Relaxed surfaces of SiC (R3m)

Miller indices refer to the conventional cell with roughly a = 3.1 Å, c = 68.0 Å. A slab's termination, or an adsorbate's site, needn't be the most stable one. Unless it was free, the lattice is the bulk crystal's, which may come from another functional.

A (11-20) slab (45 C and 45 Si atoms), relaxed in r2SCAN:
90
Lattice="5.3313 0 0 1.7771 22.6681 0 0 0 19.8761" pbc="T T F"
C 5.343 1.857 6.839
C 5.332 6.901 6.83
C 5.343 11.94 6.83
C 5.332 16.979 6.83
C 1.753 4.352 6.917
C 3.588 9.394 6.917
C 1.756 14.433 6.917
C 3.589 19.476 6.919
C 5.335 22.03 6.854
Si 5.139 0.125 7.091
Si 1.591 2.618 7.102
Si 5.516 5.163 7.064
Si 3.753 7.663 7.107
Si 5.158 10.202 7.064
Si 1.59 12.701 7.107
Si 5.517 15.24 7.063
Si 3.755 17.743 7.107
Si 5.156 20.288 7.078
Si 2.659 0.004 8.344
Si 4.46 2.522 8.336
Si 0.884 7.558 8.334
Si 4.46 12.596 8.334
Si 6.215 17.633 8.335
C 2.693 1.881 8.386
C 4.443 4.408 8.376
Si 2.681 5.03 8.36
C 2.649 6.913 8.384
C 0.899 9.445 8.376
Si 2.661 10.07 8.361
C 2.694 11.952 8.385
C 4.445 14.483 8.376
Si 2.684 15.108 8.36
C 2.651 16.991 8.383
C 6.228 19.519 8.378
Si 2.655 20.146 8.363
C 2.673 22.026 8.378
Si 5.313 0.019 9.938
C 5.325 1.913 9.938
Si 1.784 2.534 9.938
C 1.813 4.431 9.938
Si 5.36 5.057 9.938
C 5.349 6.95 9.938
Si 3.558 7.571 9.938
C 3.529 9.468 9.938
Si 5.314 10.095 9.938
C 5.325 11.988 9.938
Si 1.785 12.61 9.938
C 1.815 14.508 9.938
Si 5.362 15.132 9.938
C 5.35 17.025 9.938
Si 3.558 17.647 9.938
C 3.525 19.542 9.938
Si 5.307 20.17 9.938
C 5.303 22.062 9.938
Si 2.659 0.004 11.532
C 2.693 1.881 11.49
Si 4.46 2.522 11.54
C 4.443 4.408 11.5
Si 2.681 5.03 11.516
C 2.649 6.913 11.492
Si 0.884 7.558 11.542
C 0.899 9.445 11.5
Si 2.661 10.07 11.515
C 2.694 11.952 11.491
Si 4.46 12.596 11.542
C 4.445 14.483 11.5
Si 2.684 15.108 11.516
C 2.651 16.991 11.493
Si 6.215 17.633 11.542
C 6.228 19.519 11.498
Si 2.655 20.146 11.514
C 2.673 22.026 11.498
Si 5.139 0.125 12.785
Si 1.591 2.618 12.774
Si 5.516 5.163 12.812
Si 3.753 7.663 12.769
Si 5.158 10.202 12.812
Si 1.59 12.701 12.769
Si 5.517 15.24 12.813
Si 3.755 17.743 12.769
Si 5.156 20.288 12.798
C 5.343 1.857 13.037
C 1.753 4.352 12.959
C 5.332 6.901 13.046
C 3.588 9.394 12.959
C 5.343 11.94 13.046
C 1.756 14.433 12.959
C 5.332 16.979 13.046
C 3.589 19.476 12.958
C 5.335 22.03 13.022

A (11-20) slab with CO added as an adsorbate (46 C, 1 O and 45 Si atoms), relaxed in r2SCAN with the first 54 atoms held:
92
Lattice="5.3313 0 0 1.7771 22.6681 0 0 0 19.8761" pbc="T T F"
C 5.343 1.857 5.589
C 5.332 6.901 5.58
C 5.343 11.94 5.58
C 5.332 16.979 5.58
C 5.335 22.03 5.604
C 1.753 4.352 5.667
C 3.588 9.394 5.667
C 1.756 14.433 5.667
C 3.589 19.476 5.669
Si 5.139 0.125 5.841
Si 5.516 5.163 5.814
Si 5.158 10.202 5.814
Si 5.517 15.24 5.813
Si 5.156 20.288 5.828
Si 1.591 2.618 5.852
Si 3.753 7.663 5.857
Si 1.59 12.701 5.857
Si 3.755 17.743 5.857
Si 2.659 0.004 7.094
C 2.693 1.881 7.136
Si 4.46 2.522 7.086
C 4.443 4.408 7.126
Si 2.681 5.03 7.11
C 2.649 6.913 7.134
Si 0.884 7.558 7.084
C 0.899 9.445 7.126
Si 2.661 10.07 7.111
C 2.694 11.952 7.135
Si 4.46 12.596 7.084
C 4.445 14.483 7.126
Si 2.684 15.108 7.11
C 2.651 16.991 7.133
Si 6.215 17.633 7.085
C 6.228 19.519 7.128
Si 2.655 20.146 7.113
C 2.673 22.026 7.128
Si 5.313 0.019 8.688
C 5.325 1.913 8.688
Si 1.784 2.534 8.688
C 1.813 4.431 8.688
Si 5.36 5.057 8.688
C 5.349 6.95 8.688
Si 3.558 7.571 8.688
C 3.529 9.468 8.688
Si 5.314 10.095 8.688
C 5.325 11.988 8.688
Si 1.785 12.61 8.688
C 1.815 14.508 8.688
Si 5.362 15.132 8.688
C 5.35 17.025 8.688
Si 3.558 17.647 8.688
C 3.525 19.542 8.688
Si 5.307 20.17 8.688
C 5.303 22.062 8.688
Si 2.622 0.009 10.216
C 4.45 4.411 10.249
C 2.651 6.921 10.237
C 0.898 9.449 10.25
C 2.695 11.957 10.243
C 2.642 16.979 10.228
C 6.227 19.511 10.217
C 2.647 22.04 10.245
C 2.694 1.882 10.252
Si 4.472 2.523 10.294
Si 2.689 5.042 10.261
Si 0.884 7.562 10.29
Si 2.661 10.074 10.265
Si 4.462 12.6 10.294
C 4.449 14.489 10.256
Si 2.684 15.104 10.263
Si 6.215 17.628 10.267
Si 2.657 20.144 10.264
Si 1.599 2.665 11.532
Si 3.752 7.67 11.517
Si 1.591 12.706 11.521
Si 3.717 17.72 11.527
Si 5.524 5.175 11.561
Si 5.158 10.205 11.563
Si 5.523 15.253 11.569
Si 5.312 0.163 11.696
C 1.776 4.392 11.717
C 3.586 9.4 11.71
C 1.759 14.438 11.713
C 3.558 19.447 11.701
Si 5.231 20.025 11.694
C 5.351 22.061 11.662
C 5.355 1.917 11.804
C 5.33 6.912 11.795
C 5.345 11.943 11.797
C 5.324 16.997 11.785
C 5.97 21.345 12.674
O 1.833 21.821 13.091

A (11-20) slab with CO added as an adsorbate (46 C, 1 O and 45 Si atoms), relaxed in r2SCAN with the first 54 atoms held:
92
Lattice="5.3313 0 0 1.7771 22.6681 0 0 0 19.8761" pbc="T T F"
C 5.343 1.857 5.589
C 5.332 6.901 5.58
C 5.343 11.94 5.58
C 5.332 16.979 5.58
C 5.335 22.03 5.604
C 1.753 4.352 5.667
C 3.588 9.394 5.667
C 1.756 14.433 5.667
C 3.589 19.476 5.669
Si 5.139 0.125 5.841
Si 5.516 5.163 5.814
Si 5.158 10.202 5.814
Si 5.517 15.24 5.813
Si 5.156 20.288 5.828
Si 1.591 2.618 5.852
Si 3.753 7.663 5.857
Si 1.59 12.701 5.857
Si 3.755 17.743 5.857
Si 2.659 0.004 7.094
C 2.693 1.881 7.136
Si 4.46 2.522 7.086
C 4.443 4.408 7.126
Si 2.681 5.03 7.11
C 2.649 6.913 7.134
Si 0.884 7.558 7.084
C 0.899 9.445 7.126
Si 2.661 10.07 7.111
C 2.694 11.952 7.135
Si 4.46 12.596 7.084
C 4.445 14.483 7.126
Si 2.684 15.108 7.11
C 2.651 16.991 7.133
Si 6.215 17.633 7.085
C 6.228 19.519 7.128
Si 2.655 20.146 7.113
C 2.673 22.026 7.128
Si 5.313 0.019 8.688
C 5.325 1.913 8.688
Si 1.784 2.534 8.688
C 1.813 4.431 8.688
Si 5.36 5.057 8.688
C 5.349 6.95 8.688
Si 3.558 7.571 8.688
C 3.529 9.468 8.688
Si 5.314 10.095 8.688
C 5.325 11.988 8.688
Si 1.785 12.61 8.688
C 1.815 14.508 8.688
Si 5.362 15.132 8.688
C 5.35 17.025 8.688
Si 3.558 17.647 8.688
C 3.525 19.542 8.688
Si 5.307 20.17 8.688
C 5.303 22.062 8.688
C 2.71 1.889 10.238
C 4.433 4.398 10.184
Si 2.677 5.105 10.185
C 2.647 6.951 10.237
C 2.691 11.949 10.241
C 4.444 14.484 10.25
C 2.651 16.996 10.245
C 6.229 19.525 10.25
C 2.678 22.028 10.246
Si 2.665 0.012 10.273
Si 4.484 2.512 10.273
Si 0.858 7.534 10.316
C 0.89 9.432 10.262
Si 2.655 10.064 10.266
Si 4.457 12.597 10.291
Si 2.683 15.112 10.266
Si 6.215 17.637 10.293
Si 2.657 20.151 10.263
Si 5.159 0.139 11.542
Si 3.753 7.671 11.545
Si 1.589 12.704 11.517
Si 3.757 17.75 11.52
Si 5.159 20.304 11.548
Si 5.153 10.21 11.564
Si 5.516 15.243 11.562
Si 1.746 2.496 11.717
C 1.74 4.476 11.717
Si 5.196 5.05 11.732
C 3.584 9.403 11.717
C 1.756 14.435 11.709
C 3.594 19.485 11.708
C 5.407 1.87 11.772
C 5.296 6.839 11.8
C 5.341 11.947 11.796
C 5.331 16.981 11.796
C 5.344 22.051 11.768
C 2.706 3.901 12.575
O 3.927 4.34 12.8

A (11-20) slab with CO added as an adsorbate (46 C, 1 O and 45 Si atoms), relaxed in r2SCAN with the first 54 atoms held:
92
Lattice="5.3313 0 0 1.7771 22.6681 0 0 0 19.8761" pbc="T T F"
C 5.343 1.857 5.589
C 5.332 6.901 5.58
C 5.343 11.94 5.58
C 5.332 16.979 5.58
C 5.335 22.03 5.604
C 1.753 4.352 5.667
C 3.588 9.394 5.667
C 1.756 14.433 5.667
C 3.589 19.476 5.669
Si 5.139 0.125 5.841
Si 5.516 5.163 5.814
Si 5.158 10.202 5.814
Si 5.517 15.24 5.813
Si 5.156 20.288 5.828
Si 1.591 2.618 5.852
Si 3.753 7.663 5.857
Si 1.59 12.701 5.857
Si 3.755 17.743 5.857
Si 2.659 0.004 7.094
C 2.693 1.881 7.136
Si 4.46 2.522 7.086
C 4.443 4.408 7.126
Si 2.681 5.03 7.11
C 2.649 6.913 7.134
Si 0.884 7.558 7.084
C 0.899 9.445 7.126
Si 2.661 10.07 7.111
C 2.694 11.952 7.135
Si 4.46 12.596 7.084
C 4.445 14.483 7.126
Si 2.684 15.108 7.11
C 2.651 16.991 7.133
Si 6.215 17.633 7.085
C 6.228 19.519 7.128
Si 2.655 20.146 7.113
C 2.673 22.026 7.128
Si 5.313 0.019 8.688
C 5.325 1.913 8.688
Si 1.784 2.534 8.688
C 1.813 4.431 8.688
Si 5.36 5.057 8.688
C 5.349 6.95 8.688
Si 3.558 7.571 8.688
C 3.529 9.468 8.688
Si 5.314 10.095 8.688
C 5.325 11.988 8.688
Si 1.785 12.61 8.688
C 1.815 14.508 8.688
Si 5.362 15.132 8.688
C 5.35 17.025 8.688
Si 3.558 17.647 8.688
C 3.525 19.542 8.688
Si 5.307 20.17 8.688
C 5.303 22.062 8.688
Si 4.423 2.589 10.147
C 2.689 1.878 10.216
C 4.449 4.42 10.191
C 2.643 6.921 10.234
C 2.69 11.945 10.243
C 4.442 14.485 10.25
C 2.65 16.998 10.246
Si 2.669 0.028 10.271
Si 2.679 5.049 10.26
Si 0.86 7.515 10.328
C 0.89 9.424 10.26
Si 2.656 10.048 10.274
Si 4.457 12.588 10.293
Si 2.681 15.105 10.269
Si 6.214 17.635 10.292
C 6.23 19.533 10.252
Si 2.656 20.161 10.27
C 2.67 22.072 10.272
Si 3.749 7.629 11.541
Si 1.583 12.693 11.516
Si 3.758 17.749 11.516
Si 5.159 20.298 11.549
Si 5.123 0.138 11.553
Si 5.15 10.186 11.564
Si 5.515 15.236 11.561
C 1.763 4.388 11.673
Si 5.425 5.019 11.729
C 3.586 9.375 11.717
C 1.752 14.432 11.712
C 3.593 19.492 11.712
Si 1.963 2.655 11.778
C 5.297 6.818 11.81
C 5.338 11.934 11.793
C 5.33 16.984 11.794
C 5.33 22.055 11.786
C 5.399 1.94 11.923
C 4.315 2.722 12.548
O 4.547 3.952 12.867

A (11-20) slab with CO added as an adsorbate (46 C, 1 O and 45 Si atoms), relaxed in r2SCAN with the first 54 atoms held:
92
Lattice="5.3313 0 0 1.7771 22.6681 0 0 0 19.8761" pbc="T T F"
C 5.343 1.857 5.589
C 5.332 6.901 5.58
C 5.343 11.94 5.58
C 5.332 16.979 5.58
C 5.335 22.03 5.604
C 1.753 4.352 5.667
C 3.588 9.394 5.667
C 1.756 14.433 5.667
C 3.589 19.476 5.669
Si 5.139 0.125 5.841
Si 5.516 5.163 5.814
Si 5.158 10.202 5.814
Si 5.517 15.24 5.813
Si 5.156 20.288 5.828
Si 1.591 2.618 5.852
Si 3.753 7.663 5.857
Si 1.59 12.701 5.857
Si 3.755 17.743 5.857
Si 2.659 0.004 7.094
C 2.693 1.881 7.136
Si 4.46 2.522 7.086
C 4.443 4.408 7.126
Si 2.681 5.03 7.11
C 2.649 6.913 7.134
Si 0.884 7.558 7.084
C 0.899 9.445 7.126
Si 2.661 10.07 7.111
C 2.694 11.952 7.135
Si 4.46 12.596 7.084
C 4.445 14.483 7.126
Si 2.684 15.108 7.11
C 2.651 16.991 7.133
Si 6.215 17.633 7.085
C 6.228 19.519 7.128
Si 2.655 20.146 7.113
C 2.673 22.026 7.128
Si 5.313 0.019 8.688
C 5.325 1.913 8.688
Si 1.784 2.534 8.688
C 1.813 4.431 8.688
Si 5.36 5.057 8.688
C 5.349 6.95 8.688
Si 3.558 7.571 8.688
C 3.529 9.468 8.688
Si 5.314 10.095 8.688
C 5.325 11.988 8.688
Si 1.785 12.61 8.688
C 1.815 14.508 8.688
Si 5.362 15.132 8.688
C 5.35 17.025 8.688
Si 3.558 17.647 8.688
C 3.525 19.542 8.688
Si 5.307 20.17 8.688
C 5.303 22.062 8.688
C 2.696 1.891 10.245
C 2.643 6.907 10.234
C 0.887 9.451 10.224
C 2.693 11.954 10.243
C 2.652 16.989 10.243
C 6.229 19.52 10.247
C 2.676 22.03 10.248
Si 2.662 0.007 10.283
Si 4.465 2.529 10.295
C 4.45 4.425 10.261
Si 2.68 5.032 10.265
Si 0.887 7.58 10.256
Si 2.651 10.075 10.255
Si 4.468 12.578 10.307
C 4.447 14.475 10.254
Si 2.685 15.101 10.269
Si 6.216 17.631 10.292
Si 2.657 20.146 10.264
Si 5.142 0.126 11.535
Si 1.591 2.627 11.527
Si 3.723 7.676 11.51
Si 1.585 12.693 11.53
Si 3.757 17.741 11.517
Si 5.157 20.288 11.547
Si 5.526 5.186 11.573
Si 5.519 15.236 11.561
C 1.757 4.365 11.721
C 3.567 9.4 11.697
Si 5.224 10.134 11.672
C 1.756 14.43 11.713
C 3.59 19.477 11.709
C 5.347 1.862 11.79
C 5.328 6.944 11.796
C 5.35 11.916 11.808
C 5.333 16.978 11.795
C 5.338 22.033 11.772
C 6.007 9.176 13.222
O 0.973 8.947 14.29

A (11-20) slab (45 C and 45 Si atoms), relaxed in HSE06+D4 with the first 54 atoms held:
90
Lattice="5.3313 0 0 1.7771 22.6681 0 0 0 19.8761" pbc="T T F"
C 5.343 1.857 5.589
C 5.332 6.901 5.58
C 5.343 11.94 5.58
C 5.332 16.979 5.58
C 5.335 22.03 5.604
C 1.753 4.352 5.667
C 3.588 9.394 5.667
C 1.756 14.433 5.667
C 3.589 19.476 5.669
Si 5.139 0.125 5.841
Si 5.516 5.163 5.814
Si 5.158 10.202 5.814
Si 5.517 15.24 5.813
Si 5.156 20.288 5.828
Si 1.591 2.618 5.852
Si 3.753 7.663 5.857
Si 1.59 12.701 5.857
Si 3.755 17.743 5.857
Si 2.659 0.004 7.094
C 2.693 1.881 7.136
Si 4.46 2.522 7.086
C 4.443 4.408 7.126
Si 2.681 5.03 7.11
C 2.649 6.913 7.134
Si 0.884 7.558 7.084
C 0.899 9.445 7.126
Si 2.661 10.07 7.111
C 2.694 11.952 7.135
Si 4.46 12.596 7.084
C 4.445 14.483 7.126
Si 2.684 15.108 7.11
C 2.651 16.991 7.133
Si 6.215 17.633 7.085
C 6.228 19.519 7.128
Si 2.655 20.146 7.113
C 2.673 22.026 7.128
Si 5.313 0.019 8.688
C 5.325 1.913 8.688
Si 1.784 2.534 8.688
C 1.813 4.431 8.688
Si 5.36 5.057 8.688
C 5.349 6.95 8.688
Si 3.558 7.571 8.688
C 3.529 9.468 8.688
Si 5.314 10.095 8.688
C 5.325 11.988 8.688
Si 1.785 12.61 8.688
C 1.815 14.508 8.688
Si 5.362 15.132 8.688
C 5.35 17.025 8.688
Si 3.558 17.647 8.688
C 3.525 19.542 8.688
Si 5.307 20.17 8.688
C 5.303 22.062 8.688
C 2.694 1.879 10.227
C 4.437 4.406 10.236
C 2.648 6.91 10.229
C 0.905 9.443 10.236
C 2.694 11.949 10.229
C 4.439 14.481 10.236
C 2.65 16.989 10.231
C 6.235 19.517 10.233
Si 2.656 20.147 10.249
C 2.677 22.023 10.234
Si 2.656 0.006 10.265
Si 4.454 2.524 10.273
Si 2.682 5.031 10.252
Si 0.889 7.56 10.274
Si 2.66 10.07 10.251
Si 4.454 12.598 10.274
Si 2.684 15.109 10.252
Si 6.221 17.635 10.274
Si 5.135 0.127 11.501
Si 1.58 2.622 11.487
Si 5.519 5.166 11.526
Si 3.764 7.666 11.482
Si 5.155 10.205 11.526
Si 1.58 12.705 11.482
Si 5.52 15.244 11.526
Si 3.766 17.747 11.482
Si 5.155 20.291 11.513
C 1.748 4.35 11.686
C 3.592 9.392 11.686
C 1.751 14.431 11.686
C 3.595 19.475 11.685
C 5.338 22.029 11.745
C 5.341 1.856 11.76
C 5.333 6.9 11.768
C 5.341 11.939 11.768
C 5.333 16.978 11.768

A (11-20) slab with CO added as an adsorbate (46 C, 1 O and 45 Si atoms), relaxed in HSE06+D4 with the first 54 atoms held:
92
Lattice="5.3313 0 0 1.7771 22.6681 0 0 0 19.8761" pbc="T T F"
C 5.343 1.857 5.589
C 5.332 6.901 5.58
C 5.343 11.94 5.58
C 5.332 16.979 5.58
C 5.335 22.03 5.604
C 1.753 4.352 5.667
C 3.588 9.394 5.667
C 1.756 14.433 5.667
C 3.589 19.476 5.669
Si 5.139 0.125 5.841
Si 5.516 5.163 5.814
Si 5.158 10.202 5.814
Si 5.517 15.24 5.813
Si 5.156 20.288 5.828
Si 1.591 2.618 5.852
Si 3.753 7.663 5.857
Si 1.59 12.701 5.857
Si 3.755 17.743 5.857
Si 2.659 0.004 7.094
C 2.693 1.881 7.136
Si 4.46 2.522 7.086
C 4.443 4.408 7.126
Si 2.681 5.03 7.11
C 2.649 6.913 7.134
Si 0.884 7.558 7.084
C 0.899 9.445 7.126
Si 2.661 10.07 7.111
C 2.694 11.952 7.135
Si 4.46 12.596 7.084
C 4.445 14.483 7.126
Si 2.684 15.108 7.11
C 2.651 16.991 7.133
Si 6.215 17.633 7.085
C 6.228 19.519 7.128
Si 2.655 20.146 7.113
C 2.673 22.026 7.128
Si 5.313 0.019 8.688
C 5.325 1.913 8.688
Si 1.784 2.534 8.688
C 1.813 4.431 8.688
Si 5.36 5.057 8.688
C 5.349 6.95 8.688
Si 3.558 7.571 8.688
C 3.529 9.468 8.688
Si 5.314 10.095 8.688
C 5.325 11.988 8.688
Si 1.785 12.61 8.688
C 1.815 14.508 8.688
Si 5.362 15.132 8.688
C 5.35 17.025 8.688
Si 3.558 17.647 8.688
C 3.525 19.542 8.688
Si 5.307 20.17 8.688
C 5.303 22.062 8.688
Si 2.618 0.011 10.198
C 2.693 1.881 10.239
C 4.443 4.409 10.234
Si 2.689 5.043 10.246
C 2.65 6.92 10.224
C 0.905 9.447 10.235
Si 2.661 10.074 10.25
C 2.695 11.955 10.23
C 4.444 14.488 10.241
Si 2.684 15.104 10.247
C 2.641 16.976 10.215
Si 6.221 17.631 10.249
C 6.234 19.509 10.2
Si 2.659 20.144 10.249
C 2.65 22.037 10.23
Si 4.467 2.523 10.276
Si 0.889 7.564 10.272
Si 4.457 12.601 10.275
Si 1.587 2.67 11.494
Si 5.525 5.177 11.525
Si 3.762 7.672 11.481
Si 5.156 10.208 11.527
Si 1.581 12.709 11.485
Si 5.525 15.257 11.532
Si 3.726 17.723 11.492
C 5.351 22.058 11.634
Si 5.312 0.164 11.668
C 1.77 4.391 11.692
C 3.592 9.398 11.685
C 1.753 14.437 11.688
C 3.56 19.443 11.679
Si 5.227 20.026 11.658
C 5.355 1.916 11.776
C 5.331 6.908 11.764
C 5.345 11.941 11.767
C 5.325 16.997 11.758
C 5.969 21.341 12.636
O 1.819 21.818 13.058

A (01-18) slab (45 C and 45 Si atoms), relaxed in r2SCAN with the first 30 atoms held:
90
Lattice="3.0781 0 0 0 23.7565 0 0 0 26.8156" pbc="T T F"
C 1.539 18.916 11.29
C 0 16.24 11.382
Si 0 22.178 11.382
C 1.539 13.577 11.478
C 0 0.223 11.947
Si 1.539 8.834 11.853
Si 0 19.246 12.325
C 1.539 10.635 12.418
Si 1.539 5.899 12.796
Si 0 3.229 12.889
C 0 21.048 12.89
Si 1.539 0.56 12.984
Si 0 16.311 13.267
C 1.539 7.706 13.362
Si 1.539 13.641 13.361
C 0 5.03 13.455
Si 0 10.972 13.455
C 1.539 2.367 13.551
C 0 18.118 13.834
C 1.539 15.442 13.926
Si 1.539 21.38 13.925
C 0 12.779 14.022
Si 0 8.036 14.397
C 1.539 23.182 14.491
Si 1.539 18.448 14.869
C 0 9.838 14.962
Si 0 5.101 15.339
Si 1.539 2.431 15.433
C 1.539 20.251 15.434
Si 0 23.519 15.527
C 0 1.034 7.368
C 1.539 13.211 7.471
Si 0 4.679 7.818
C 0 23.49 7.847
Si 1.539 1.891 7.926
Si 1.539 7.484 7.93
C 0 6.504 8.239
C 1.539 3.794 8.306
Si 0 12.733 8.314
Si 1.539 14.986 8.346
C 1.539 9.147 8.365
Si 0 17.899 8.355
C 1.539 16.911 8.575
C 0 19.566 8.826
Si 1.539 23.089 8.834
C 0 14.475 9.13
Si 0 9.645 9.228
C 1.539 1.076 9.599
Si 1.539 20.028 9.699
C 0 11.454 9.77
Si 1.539 4.014 10.33
Si 0 6.725 10.256
C 1.539 21.849 10.274
Si 0 1.39 10.533
Si 1.539 17.109 10.714
C 1.539 5.826 10.846
C 0 8.516 10.813
Si 1.539 11.772 10.858
Si 0 14.437 10.912
C 0 3.209 11.004
Si 1.539 15.487 15.821
C 0 6.897 15.882
Si 0 12.849 15.94
C 1.539 4.255 15.981
Si 1.539 10.207 16.006
C 0 1.569 16.068
C 1.539 17.299 16.354
C 0 14.664 16.488
Si 0 20.569 16.461
C 1.539 11.991 16.574
Si 1.539 7.235 16.886
C 0 22.33 17.039
Si 0 17.676 17.337
C 1.539 9.001 17.467
C 0 19.433 17.931
Si 1.539 4.292 17.951
Si 1.539 22.784 17.996
Si 0 1.614 18.08
C 0 3.437 18.395
C 1.539 0.718 18.482
C 1.539 6.154 18.474
Si 0 9.382 18.483
Si 0 14.68 18.454
Si 1.539 12.006 18.578
C 1.539 13.83 18.916
C 0 11.09 18.975
C 0 16.561 18.964
Si 1.539 19.823 19.022
Si 0 6.892 19.261
Si 1.539 17.4 19.563

A (0 1 -1 11) slab (45 C and 45 Si atoms), relaxed in r2SCAN with the first 32 atoms held:
90
Lattice="3.0781 0 0 1.539 24.6855 0 0 0 25.8472" pbc="T T F"
Si 3.078 6.252 10.737
C 3.078 11.003 10.849
Si 1.539 22.59 11.008
C 3.078 2.662 11.124
C 1.539 5.321 11.303
C 3.078 7.992 11.487
Si 1.539 19.577 11.644
C 1.539 24.325 11.756
Si 1.539 11.23 11.915
Si 3.078 13.895 12.097
Si 1.539 16.56 12.278
C 1.539 21.312 12.392
Si 1.539 8.213 12.55
C 1.539 12.97 12.665
C 3.078 15.629 12.844
Si 3.078 24.552 12.821
Si 3.078 2.531 13.003
C 1.539 18.3 13.028
Si 1.539 5.197 13.184
C 1.539 9.947 13.297
Si 3.078 21.535 13.456
C 1.539 1.606 13.571
C 3.078 4.265 13.75
C 1.539 6.936 13.934
Si 3.078 18.522 14.092
C 3.078 23.269 14.203
Si 3.078 10.175 14.363
Si 1.539 12.839 14.544
Si 3.078 15.505 14.726
C 3.078 20.256 14.839
Si 3.078 7.158 14.997
C 3.078 11.914 15.113
Si 1.539 13.18 6.885
C 3.078 0.939 7.294
Si 3.078 15.9 7.371
Si 1.539 10.296 7.537
Si 1.539 18.685 7.62
C 1.539 24.272 7.612
C 1.539 15.005 7.698
C 3.078 17.69 7.828
Si 1.539 1.741 7.941
Si 3.078 4.506 8.069
C 1.539 20.297 8.206
C 1.539 12.023 8.407
C 1.539 3.586 8.55
Si 1.539 7.278 8.538
Si 3.078 23.78 8.548
C 3.078 6.302 8.748
C 1.539 9.03 9.048
Si 3.078 20.666 9.126
Si 3.078 12.256 9.441
C 1.539 0.724 9.503
Si 1.539 14.922 9.648
Si 3.078 17.641 9.863
C 3.078 22.393 9.869
Si 3.078 9.286 10.121
C 3.078 14.013 10.197
C 1.539 16.682 10.355
Si 3.078 0.93 10.463
Si 1.539 3.562 10.552
C 3.078 19.371 10.578
C 1.539 14.606 15.291
Si 1.539 23.486 15.296
C 3.078 17.241 15.447
Si 1.539 1.44 15.5
Si 3.078 4.145 15.672
C 3.078 8.889 15.71
Si 1.539 20.463 15.875
C 3.078 0.521 16.034
C 1.539 3.2 16.187
C 3.078 5.888 16.359
Si 1.539 17.512 16.471
C 1.539 22.128 16.637
Si 1.539 9.159 16.783
Si 3.078 11.887 17.104
C 1.539 19.2 17.223
C 1.539 10.93 17.304
Si 1.539 14.475 17.283
Si 1.539 6.128 17.457
C 3.078 13.616 17.68
Si 3.078 22.37 17.679
C 1.539 7.852 18.045
C 1.539 16.29 17.968
Si 3.078 0.202 18.072
Si 1.54 2.938 18.176
Si 3.078 19.542 18.32
C 3.078 23.987 18.377
C 3.079 1.993 18.451
C 1.54 4.711 18.595
Si 3.078 17.04 18.693

A (0 1 -1 11) slab (45 C and 45 Si atoms), relaxed in r2SCAN with the first 32 atoms held:
90
Lattice="3.0781 0 0 1.539 24.6855 0 0 0 25.8472" pbc="T T F"
Si 3.078 6.252 10.737
C 3.078 11.003 10.849
Si 1.539 22.59 11.008
C 3.078 2.662 11.124
C 1.539 5.321 11.303
C 3.078 7.992 11.487
Si 1.539 19.577 11.644
C 1.539 24.325 11.756
Si 1.539 11.23 11.915
Si 3.078 13.895 12.097
Si 1.539 16.56 12.278
C 1.539 21.312 12.392
Si 1.539 8.213 12.55
C 1.539 12.97 12.665
C 3.078 15.629 12.844
Si 3.078 24.552 12.821
Si 3.078 2.531 13.003
C 1.539 18.3 13.028
Si 1.539 5.197 13.184
C 1.539 9.947 13.297
Si 3.078 21.535 13.456
C 1.539 1.606 13.571
C 3.078 4.265 13.75
C 1.539 6.936 13.934
Si 3.078 18.522 14.092
C 3.078 23.269 14.203
Si 3.078 10.175 14.363
Si 1.539 12.839 14.544
Si 3.078 15.505 14.726
C 3.078 20.256 14.839
Si 3.078 7.158 14.997
C 3.078 11.914 15.113
Si 1.539 13.204 6.884
C 3.078 0.936 7.295
Si 3.078 15.901 7.404
Si 1.539 10.318 7.554
Si 1.539 18.692 7.609
C 1.539 24.274 7.602
C 1.539 15.012 7.717
C 3.078 17.696 7.817
Si 1.539 1.758 7.953
Si 3.078 4.508 7.985
C 1.539 20.3 8.206
C 1.539 12.037 8.407
C 1.539 3.584 8.569
Si 1.539 7.265 8.569
Si 3.078 23.784 8.55
C 3.078 6.297 8.742
C 1.539 9.024 9.036
Si 3.078 20.669 9.126
Si 3.078 12.262 9.445
C 1.539 0.721 9.504
Si 1.539 14.924 9.656
Si 3.078 17.644 9.86
C 3.078 22.393 9.868
Si 3.078 9.284 10.117
C 3.078 14.014 10.202
C 1.539 16.685 10.355
Si 3.078 0.933 10.464
Si 1.539 3.555 10.536
C 3.078 19.371 10.577
C 1.539 14.606 15.291
Si 1.539 23.489 15.29
C 3.078 17.242 15.448
Si 1.539 1.438 15.495
Si 3.078 4.138 15.676
C 3.078 8.89 15.709
Si 1.539 20.466 15.876
C 3.078 0.517 16.029
C 1.539 3.195 16.196
C 3.078 5.885 16.361
Si 1.539 17.513 16.472
C 1.539 22.132 16.638
Si 1.539 9.163 16.783
Si 3.078 11.886 17.103
C 1.539 19.203 17.225
C 1.539 10.931 17.308
Si 1.539 14.475 17.28
Si 1.539 6.135 17.455
C 3.078 13.616 17.678
Si 3.078 22.38 17.678
Si 3.078 0.236 18.031
C 1.539 7.856 18.045
C 1.539 16.291 17.969
Si 1.539 2.943 18.207
Si 3.078 19.539 18.322
C 3.078 24.012 18.351
C 3.078 2.009 18.49
C 1.539 4.722 18.594
Si 3.078 17.039 18.696
